Relaxed structures: amorphous Zn49Ga26W14Sn11 oxide

A learned potential made each cell by melting and quenching, and DFT then relaxed it at 0 K.

A cell of the glass, with its volume free (Ga10O60Sn4W6Zn19), relaxed in r2SCAN+rVV10:
99
Lattice="10.6084 0 0 0 10.6084 0 0 0 10.6084" pbc="T T T"
O 7.77 7.565 0.149
O 5.27 10.586 0.063
O 10.173 5.525 0.384
O 4.698 7.747 0.361
Zn 3.702 9.516 0.438
O 2.66 1.428 0.548
Zn 1.472 6.204 0.817
Zn 10.161 1.574 0.931
Zn 6.475 3.248 0.884
O 0.852 3.315 0.996
O 0.571 8.006 1.009
W 2.862 3.131 1.132
Zn 9.334 7.335 1.245
Ga 6.321 7.681 1.228
O 7.154 1.545 1.617
O 0.17 0.001 1.667
Ga 5.99 0.183 1.748
O 4.611 3.075 1.714
Sn 9.908 4.314 2.037
O 2.634 5.158 2.039
O 2.623 9.283 2.006
O 6.155 6.081 2.124
O 7.822 4.014 2.221
O 6.538 9.109 2.412
W 0.935 9.256 2.54
Zn 4.289 6.035 2.643
O 9.191 8.842 2.622
O 9.724 2.393 2.849
O 9.307 6.141 2.875
O 4.638 0.221 3.049
O 2.406 2.695 3.125
Ga 7.812 2.229 3.225
Ga 7.534 5.772 3.308
Zn 4.294 2.037 3.63
O 0.448 4.635 3.684
O 0.886 7.822 3.734
O 8.127 0.479 3.848
Zn 0.714 1.783 3.808
O 4.217 7.57 3.754
Ga 2.296 4.453 3.939
W 8.076 9.286 3.995
O 1.104 10.499 4.014
Ga 4.793 9.275 4.098
O 4.187 4.561 4.159
O 6.267 2.475 4.39
O 7.516 7.418 4.421
Ga 0.147 6.31 4.499
O 7.564 4.817 4.933
O 6.372 9.661 5.055
O 9.346 9.228 5.234
O 1.929 5.768 5.347
Sn 5.656 4.241 5.425
Zn 1.928 9.621 5.431
O 1.265 2.605 5.545
O 3.943 1.85 5.638
Zn 3.875 7.031 5.605
O 3.832 9.123 5.788
O 9.734 6.627 6.03
Zn 5.97 1.394 6.065
O 5.64 6.129 6.216
Sn 7.672 6.406 6.322
W 2.479 2.126 6.752
O 1.332 8.359 6.769
Zn 6.047 9.176 6.928
O 2.172 0.334 6.996
Sn 9.999 8.484 6.979
O 5.858 3.263 7.093
O 3.096 3.911 7.213
Ga 1.943 5.42 7.198
O 7.812 8.213 7.327
O 9.904 10.476 7.411
O 3.305 6.659 7.538
O 6.14 0.352 7.607
O 8.594 2.21 7.606
Zn 3.031 9.136 7.654
O 8.076 5.397 8.045
Zn 7.417 3.618 8.287
O 1.282 2.295 8.356
O 0.609 5.158 8.364
O 4.94 8.399 8.384
O 3.78 1.634 8.604
W 9.33 1 8.706
Zn 4.493 3.65 8.679
Zn 9.615 6.002 9.049
O 9.95 7.986 8.953
Ga 5.507 1.051 9.168
W 4.185 6.936 9.243
O 5.178 5.487 9.313
Zn 7.995 8.653 9.25
Ga 2.128 0.915 9.374
O 8.068 0.008 9.496
Zn 0.481 3.652 9.534
O 2.537 9.655 9.489
O 6.167 2.786 9.652
O 0.284 0.36 9.763
Zn 0.724 8.986 9.91
O 9.466 2.505 10.006
O 2.538 6.791 9.958
O 3.071 3.963 10.193

A cell of the glass, with its volume free (Ga10O59Sn5W5Zn19), relaxed in r2SCAN+rVV10:
98
Lattice="10.6223 0 0 0 10.6223 0 0 0 10.6223" pbc="T T T"
O 3.505 1.656 0.065
O 0.516 8.317 0.074
O 4.058 4.344 0.179
Ga 8.518 5.703 0.369
Ga 5.166 5.863 0.377
O 6.703 2.28 0.507
Ga 7.612 0.502 0.558
O 2.929 6.499 0.633
Zn 9.762 2.854 0.749
O 5.679 7.746 0.678
W 1.993 4.969 0.849
Zn 2.366 8.488 0.841
Ga 1.869 1.213 0.866
Ga 5.089 1.402 0.919
O 0.371 5.67 0.944
O 8.538 7.307 1.223
O 0.994 2.718 1.532
O 8.999 1.298 1.572
O 8.685 4.3 1.573
Zn 10.352 7.669 1.846
Ga 7.062 8.193 1.834
O 2.237 10.328 1.795
Zn 6.894 3.516 2.102
O 5.739 5.2 2.129
O 7.301 9.975 2.118
O 2.233 4.67 2.694
O 1.594 7.866 2.651
O 10.145 9.461 2.736
O 5.653 1.772 2.76
Ga 8.841 0.071 2.946
O 3.231 2.104 3.115
Zn 9.119 4.673 3.452
O 6.712 7.37 3.47
Sn 1.358 9.722 3.516
Sn 1.433 2.901 3.565
Zn 2.299 6.444 3.687
O 9.615 6.544 3.733
W 5.776 5.89 3.925
O 4.158 6.596 3.929
O 7.252 4.431 4.025
O 10.231 3.363 4.228
O 1.032 0.955 4.291
W 4.677 2.264 4.301
O 4.681 4.04 4.457
O 3.118 9.324 4.513
O 8.586 0.666 4.6
O 1.193 6.154 5.207
Zn 9.936 1.757 5.329
O 0.485 8.725 5.279
O 6.248 2.193 5.383
O 2.166 3.327 5.421
W 9.973 7.233 5.35
O 3.947 1.037 5.539
O 5.731 9.555 5.532
Zn 7.072 0.394 5.654
O 8.498 8.225 5.684
O 6.183 6.056 5.77
Zn 6.963 3.953 5.926
W 3.936 9.511 6.104
Zn 6.646 7.928 6.176
Zn 2.071 1.535 6.305
Sn 1.584 4.848 6.629
O 9.7 6.065 6.672
O 3.929 7.8 6.708
Zn 0.402 9.882 6.836
O 0.131 1.136 6.925
O 2.381 10.08 7
O 7.581 0.504 7.493
O 0.191 3.779 7.479
O 3.416 4.725 7.586
O 7.563 4.462 7.653
O 4.733 10.131 7.942
O 1.587 6.516 7.986
Zn 5.911 1.026 8.143
Ga 3.401 6.573 8.056
O 2.516 1.918 8.199
Ga 9.353 4.58 8.205
O 6.812 8.122 8.244
Zn 8.249 9.502 8.18
O 10.164 8.98 8.267
Zn 6.815 6.153 8.425
Zn 0.273 2.12 8.62
O 5.424 2.76 8.618
Zn 2.884 0.111 8.91
Sn 3.581 3.303 9.134
Zn 0.182 7.225 9.07
O 4.833 6.7 9.151
O 9.309 6.027 9.349
Zn 7.114 3.337 9.448
O 9.195 3.085 9.494
Sn 5.25 8.793 9.545
O 1.724 3.978 9.932
O 3.296 9.091 9.873
O 0.835 0.698 9.983
Ga 10.373 9.819 10.002
O 8.577 10.067 10.071
O 6.835 5.249 10.221
O 5.839 10.578 10.483

A cell of the glass, with its volume free (Ga10O61Sn4W6Zn20), relaxed in r2SCAN+rVV10:
101
Lattice="10.8284 0 0 0 10.8284 0 0 0 10.8284" pbc="T T T"
O 4.716 8.294 0.063
Ga 6.695 1.232 0.165
O 3.999 5.599 0.439
Sn 3.875 10.035 0.601
O 7.351 5.425 0.709
O 10.433 7.288 0.809
O 6 10.441 0.843
O 8.35 0.633 1.026
O 2.408 8.605 1.225
Sn 8.472 7.026 1.396
Zn 3.841 7.27 1.438
Zn 2.568 4.683 1.525
O 0.052 10.442 1.496
W 10.024 1.203 1.598
O 6.357 2.523 1.551
O 9.289 3.225 1.552
Ga 0.625 8.679 1.621
O 0.786 2.328 1.658
O 3.197 0.329 2.067
Zn 7.362 10.079 2.149
O 3.267 3.068 2.273
Sn 7.607 4.012 2.28
Zn 10.528 4.416 2.386
O 8.626 8.634 2.556
Ga 2.116 1.698 2.755
Ga 4.952 2.699 2.792
O 8.89 5.627 2.834
O 6.397 6.958 2.805
O 1.288 5.103 2.919
O 5.661 4.446 3.09
O 5.221 9.365 3.249
O 9.722 1.266 3.346
O 3.668 6.606 3.257
O 0.47 8.338 3.452
Zn 1.592 6.79 3.697
Zn 3.839 10.682 3.866
W 5.361 6.148 3.971
O 7.262 10.696 4.003
O 4.69 1.603 4.235
O 8.049 3.527 4.233
Ga 9.506 8.382 4.262
O 1.663 1.06 4.419
W 6.255 9.31 4.761
O 2.789 9.407 4.834
Zn 8.811 0.673 4.92
Zn 8.547 5.457 4.933
O 7.736 8.35 5.146
O 3.946 4.962 5.234
O 9.901 6.795 5.217
O 5.124 7.674 5.218
O 9.984 9.97 5.177
O 6.573 5.697 5.31
Sn 1.097 10.199 5.377
O 1.95 6.585 5.641
Zn 4.394 2.361 5.929
Zn 3.363 7.959 5.908
Ga 7.468 3.1 5.951
O 5.598 10.241 6.134
O 7.956 1.417 6.422
W 2.583 4.975 6.403
O 2.393 3.14 6.485
O 5.808 3.42 6.632
O 8.505 4.49 6.791
Ga 10.78 6.941 6.808
O 0.814 8.576 6.938
O 0.629 5.142 7.118
Zn 6.054 5.223 7.195
O 1.578 10.808 7.3
Zn 1.325 1.839 7.532
O 4.248 1.328 7.684
O 3.37 8.602 7.699
Zn 7.112 0.363 7.762
O 10.325 2.319 7.84
Ga 10.006 4.115 7.778
Zn 4.505 10.091 7.81
O 3.441 5.481 7.864
O 9.624 7.25 8.3
O 8.871 10.441 8.452
W 1.735 9.152 8.594
O 6.411 6.119 8.788
O 6.015 10.169 8.881
Zn 8.25 5.959 9.018
Ga 9.234 1.333 9.06
W 3.958 2.222 9.237
O 1.684 7.387 9.24
Ga 9.337 8.862 9.204
O 2.183 2.486 9.313
O 7.443 1.817 9.41
O 4.821 3.733 9.381
O 9.744 4.802 9.479
O 0.233 9.448 9.608
O 2.825 10.257 9.648
Zn 2.902 5.905 9.71
Zn 0.159 6.249 10.082
Zn 6.368 8.845 10.148
Zn 5.711 5.376 10.427
O 10.341 1.656 10.467
Zn 0.571 3.221 10.486
O 8.105 8.097 10.462
O 4.542 1.287 10.633
O 1.456 4.87 10.678

A cell of the glass, with its volume free (Ga10O59Sn5W5Zn19), relaxed in r2SCAN+rVV10:
98
Lattice="10.6803 0 0 0 10.6803 0 0 0 10.6803" pbc="T T T"
W 5.638 0.486 0.045
O 9.687 2.331 0.052
Zn 6.747 7.352 0.081
O 10.106 10.347 0.345
O 7.337 3.914 0.582
Ga 0.511 1.384 0.829
O 2.504 9.188 0.781
O 2.672 6.009 1.092
Ga 9.698 7.212 1.082
O 7.508 0.727 1.197
O 1.343 3.051 1.374
Ga 0.224 4.507 1.427
Sn 8.404 2.55 1.605
O 5.287 7.424 1.56
O 5.122 10.518 1.635
O 8.285 8.315 1.708
O 4.798 4.699 1.753
Sn 8.966 10.168 2.023
O 1.796 0.648 2.101
W 4.093 6.302 2.211
Zn 6.624 4.688 2.31
O 10.632 6.205 2.399
O 9.795 1.252 2.533
O 9.527 3.943 2.545
W 2.128 9.446 2.479
O 0.361 9.089 2.732
Ga 2.271 2.54 2.863
O 7.692 6.034 3.019
O 2.835 7.718 3.001
O 7.039 2.913 3.059
Zn 4.715 0.595 3.34
O 4.013 2.376 3.321
Ga 7.677 7.819 3.584
O 2.298 4.508 3.684
Ga 9.237 5.37 3.864
Zn 1.409 6.312 3.934
O 8.457 9.666 3.887
O 4.577 5.909 4.03
O 3.111 10.188 3.963
Zn 10.109 1.476 4.426
O 1.257 2.135 4.444
Zn 4.235 3.982 4.411
O 6.148 8.401 4.415
Ga 7.119 2.288 4.745
Zn 10.38 8.71 4.69
O 5.943 0.832 4.798
O 9.071 7.212 4.816
O 10.678 4.939 4.973
Zn 1.877 0.342 5.214
Zn 6.965 9.956 5.225
Ga 1.521 3.805 5.316
O 8.053 4.449 5.34
Zn 4.856 7.383 5.27
O 1.32 7.727 5.273
O 0.055 10.459 5.402
O 8.586 1.632 5.566
O 5.893 3.326 5.807
O 3.325 3.061 6.05
Zn 4.657 1.596 6.225
O 2.069 5.266 6.607
Zn 9.284 0.132 6.665
O 6.087 6.186 6.691
W 6.976 4.603 6.781
Zn 8.836 7.489 6.77
Zn 10.28 4.958 6.857
O 3.873 7.646 6.889
O 8.028 9.303 6.86
O 0.402 3.12 7.04
O 2.141 0.846 7.134
O 4.952 10.635 7.125
Sn 1.811 7.305 7.155
Ga 3.096 4.108 7.608
O 8.46 5.591 7.579
O 10.581 6.813 7.691
Zn 6.427 9.69 7.978
Zn 3.454 9.936 8.018
O 4.805 4.52 8.138
O 10.053 0.959 8.226
W 1.093 1.796 8.219
O 7.165 3.478 8.259
O 1.832 9.016 8.264
Sn 4.784 6.685 8.457
O 2.253 3.099 8.878
O 2.768 6.416 8.908
O 5.975 8.154 9.061
Zn 9.586 5.946 9.231
O 7.057 0.125 9.505
Zn 8.894 0.751 9.785
O 4.385 10.409 9.77
O 1.389 0.913 9.852
Sn 5.98 3.947 9.856
Zn 1.019 9.489 9.99
O 5.598 5.844 10.108
O 0.306 5.067 10.336
Ga 1.622 6.395 10.341
O 5.19 2.235 10.522
O 8.458 6.521 10.592
O 0.372 7.731 10.583

A cell of the glass, with its volume free (Ga10O60Sn4W6Zn19), relaxed in r2SCAN+rVV10:
99
Lattice="10.7182 0 0 0 10.7182 0 0 0 10.7182" pbc="T T T"
O 7.025 7.14 0.384
O 6.154 4.232 0.546
O 7.972 9.896 0.543
O 3.27 10.308 0.462
O 10.58 10.62 0.547
Ga 6.181 10.308 0.574
O 10.702 5.011 0.849
O 5.923 1.402 0.879
Zn 3.945 1.522 0.946
Zn 1.501 3.667 1.209
Zn 3.963 8.553 1.267
Zn 1.541 0.14 1.374
Sn 7.329 2.749 1.389
Ga 6.903 5.712 1.583
Ga 3.675 5.62 1.668
O 2.676 7.217 1.726
O 8.297 4.435 1.76
Ga 9.248 10.558 1.834
O 5.581 9.254 1.947
Zn 7.23 8.275 2.225
O 2.62 1.516 2.315
O 8.544 1.54 2.45
O 5.264 6.108 2.488
O 2.682 4.389 2.582
O 0.256 6.829 2.715
Sn 9.727 5.152 2.941
O 8.138 6.626 2.925
O 0.263 3.44 2.957
O 1.953 9.491 2.966
O 10.689 0.592 3.112
O 5.988 3.422 3.097
O 8.62 9.372 3.175
W 1.736 7.748 3.362
Zn 2.908 0.532 3.863
W 9.905 1.934 4.029
Ga 1.894 3.564 4.064
O 5.63 1.009 4.185
O 8.83 3.494 4.237
Zn 9.366 7.723 4.207
O 3.068 7.026 4.294
Zn 4.876 6.203 4.384
W 5.3 2.67 4.551
O 3.437 2.563 4.692
O 9.866 5.834 4.942
O 5.601 7.905 5.021
O 0.729 7.954 4.964
Zn 8.035 9.959 4.951
O 8.87 0.965 5.216
O 0.621 2.217 5.159
O 3.659 10.175 5.174
O 1.531 4.745 5.42
O 4.765 4.722 5.649
O 8.571 8.386 5.841
Zn 8.748 4.55 5.888
W 4.996 9.294 5.935
O 6.425 2.903 6.001
Sn 0.75 6.423 6.271
O 6.479 10.277 6.282
O 0.66 10.12 6.428
Zn 7.883 1.777 6.62
O 7.41 5.7 6.648
Zn 3.062 4.679 6.678
Zn 0.435 2.761 7.066
Ga 5.961 4.716 7.136
O 2.502 6.506 7.199
Ga 8.364 7.21 7.195
O 9.206 3.229 7.275
O 4.375 8.778 7.508
O 2.207 3.248 7.641
O 10.056 6.57 7.698
W 0.526 10.19 8.131
Zn 7.554 9.976 8.229
O 7.525 1.133 8.345
O 2.553 0.438 8.44
O 0.129 1.295 8.436
O 4.97 5.606 8.513
O 7.354 8.057 8.528
O 9.581 9.571 8.503
O 6.395 3.513 8.583
Ga 8.241 3.288 8.915
O 1.624 8.872 8.874
Zn 5.804 1.518 9.107
Ga 2.442 2.188 9.083
Zn 2.945 6.401 9.121
O 1.188 5.399 9.215
Sn 3.523 9.61 9.273
O 8.807 5.008 9.46
Zn 5.857 7.171 9.487
O 5.518 10.275 9.521
O 4.191 2.436 9.8
Ga 4.958 4.22 9.867
W 10.362 5.804 9.958
O 4.071 7.817 10.038
Zn 8.497 8.348 10.215
Zn 10.304 1.589 10.347
O 8.579 2.416 10.499
O 10.162 7.492 10.472
O 1.396 2.357 10.597
O 3.476 5.053 10.665

A cell of the glass, with its volume free (Ga12O61Sn4W5Zn20), relaxed in r2SCAN+rVV10:
102
Lattice="10.8723 0 0 0 10.8723 0 0 0 10.8723" pbc="T T T"
O 4.133 8.244 0.05
Zn 6.209 1.247 0.176
O 10.09 10.011 0.159
O 2.354 6.214 0.307
O 2.589 0.187 0.652
O 1.956 3.701 0.651
O 8.536 4.883 0.849
Zn 0.989 9.687 0.84
Ga 0.856 5.211 0.943
Zn 1.478 1.802 0.955
O 4.48 4.411 1.293
O 6.216 6.908 1.26
Ga 3.24 7.426 1.53
O 10.398 1.965 1.552
Zn 8.661 3.149 1.618
Zn 6.399 8.918 1.632
O 5.745 10.81 1.675
O 6.784 2.383 1.754
Ga 7.729 6.074 2.013
O 1.801 8.421 1.984
Zn 3.79 0.287 2.1
O 2.672 1.989 2.622
O 8.671 0.107 2.733
Zn 5.57 3.647 2.694
O 0.554 5.3 2.7
Ga 6.978 0.844 2.79
O 0.6 10.774 2.888
O 8.626 7.282 3.032
O 3.701 6.574 3.076
O 6.721 5.069 3.25
W 10.135 1.028 3.389
O 8.986 2.637 3.51
O 6.193 8.562 3.524
Zn 1.925 9.361 3.692
O 3.647 10.236 3.733
Zn 10.422 4.058 3.769
Zn 1.973 6.018 3.824
Zn 5.422 6.557 3.83
O 0.616 2.427 4.18
O 4.535 2.862 4.152
W 2.767 2.585 4.323
O 6.324 0.53 4.451
Ga 7.777 7.937 4.503
Ga 5.256 9.807 4.524
O 1.491 7.668 4.732
O 2.335 4.319 4.91
Zn 7.614 4.86 5.005
O 10.012 0.481 5.152
O 9.509 4.998 5.161
O 6.672 6.662 5.42
O 2.511 1.315 5.559
O 8.047 9.318 5.615
O 6.794 3.358 5.84
Ga 6.633 1.548 5.975
O 4.623 9.019 6.016
Zn 0.53 1.684 6.225
O 1.792 9.741 6.158
W 1.308 8.062 6.543
Zn 3.525 10.559 6.53
Ga 10.417 4.966 6.691
O 4.34 5.668 6.735
O 1.095 6.003 6.653
Zn 5.259 7.382 6.75
Sn 9.264 10.241 6.818
O 5.246 0.708 6.873
Zn 5.525 4.174 7.002
O 10.498 8.449 7.038
O 8.093 1.114 7.108
O 3.77 3.085 7.104
Sn 2.598 4.701 7.075
O 0.578 3.456 7.164
O 10.817 0.38 7.617
O 2.558 7.674 7.806
O 9.453 5.829 7.988
O 2.946 0.397 8.389
Sn 4.489 1.736 8.415
O 6.166 2.901 8.5
O 5.689 8.175 8.515
O 8.37 9.587 8.539
Ga 7.869 2.218 8.633
Ga 1.175 0.087 8.951
Ga 6.568 9.751 8.993
O 2.314 4.399 9.055
Zn 0.547 3.352 9.197
O 9.008 3.558 9.171
O 7.207 5.805 9.534
O 5.338 0.138 9.615
W 8.983 5.427 9.698
O 4.484 5.609 9.739
Zn 2.389 7.519 9.689
O 1.604 9.329 9.756
O 0.613 1.568 9.955
Zn 3.565 10.095 10.143
O 7.939 1.172 10.16
O 4.148 2.613 10.241
Sn 5.779 7.088 10.197
Ga 8.974 8.88 10.21
O 10.762 4.897 10.319
O 9.43 7.121 10.362
W 3.536 4.299 10.659
O 7.117 8.905 10.665
Zn 9.73 1.015 10.796
